Relaxed point defects in CdGa35Al3N39 (R3)

Each is one defect in a periodic cell, named by the atoms that it adds and removes. Nearby atoms may have rearranged, and its site needn't be the most stable one. Unless it was free, the lattice is the bulk crystal's, which may come from another functional.

One N vacancy (Al3CdGa35N38), relaxed in r2SCAN:
77
Lattice="-5.738 3.3129 7.7972 -5.738 -3.3129 -7.7972 0 -6.6257 7.7972" pbc="T T T"
Cd -5.738 -3.313 -7.414
N -4.415 -4.575 -3.26
N -7.492 -3.827 -3.26
N -5.307 -1.536 -3.26
Ga -6.176 -5.116 -2.596
Ga -3.957 -2.791 -2.596
Ga -7.081 -2.031 -2.596
N -5.271 -8.036 -0.708
N -10.062 -1.356 -0.708
N -1.881 -0.547 -0.708
N -6.189 -5.077 -0.648
N -3.985 -2.822 -0.648
N -7.04 -2.04 -0.648
Ga -6.616 -6.874 -0.026
Ga -4.419 -4.594 -0.006
Ga -7.508 -3.815 -0.006
Ga -2.215 -2.293 -0.026
Ga -5.288 -1.529 -0.006
Ga -8.383 -0.772 -0.026
N -3.535 -7.649 1.944
N -6.631 -6.887 1.948
N -10.595 -3.053 1.944
N -2.197 -2.299 1.948
N -8.387 -0.753 1.948
N -3.084 0.763 1.944
N -4.412 -4.593 1.955
N -7.51 -3.822 1.955
N -5.293 -1.524 1.955
Ga -5.29 -8.115 2.603
Ga -8.398 -7.391 2.607
Ga -3.082 -5.86 2.61
Ga -6.181 -5.092 2.597
Ga -9.272 -4.339 2.61
Ga -0.876 -3.577 2.607
Ga -3.975 -2.807 2.597
Ga -7.057 -2.039 2.597
Ga -10.12 -1.3 2.603
Ga -1.804 -0.524 2.603
Ga -4.86 0.261 2.61
Ga -7.94 1.03 2.607
N -6.186 -5.101 4.549
N -3.965 -2.807 4.549
N -7.062 -2.031 4.549
N -8.437 -7.403 4.562
N -3.054 -5.895 4.564
N -9.317 -4.346 4.564
N -0.847 -3.605 4.562
N -4.844 0.303 4.564
N -7.93 1.07 4.562
Al -1.747 -7.13 5.229
Ga -4.844 -6.364 5.2
Ga -7.963 -5.612 5.199
Al -11.039 -4.861 5.229
Ga -2.634 -4.09 5.199
Ga -5.738 -3.313 5.201
Ga -8.827 -2.561 5.2
Ga -3.542 -1.013 5.2
Ga -6.617 -0.236 5.199
Al -4.428 2.052 5.229
N -4.885 -6.365 7.148
N -8.807 -2.525 7.148
N -3.521 -1.048 7.148
N -7.95 -5.599 7.152
N -2.652 -4.085 7.152
N -5.738 -3.313 7.15
N -6.612 -0.254 7.152
Ga -3.101 -5.879 7.77
Ga -6.193 -5.09 7.799
Ga -9.279 -4.314 7.77
Ga -3.972 -2.818 7.799
Ga -7.05 -2.03 7.799
Ga -4.834 0.254 7.77
N -6.177 -5.088 9.757
N -3.981 -2.805 9.757
N -7.056 -2.045 9.757
Ga -5.738 -3.313 10.442
N -5.738 -3.313 12.417
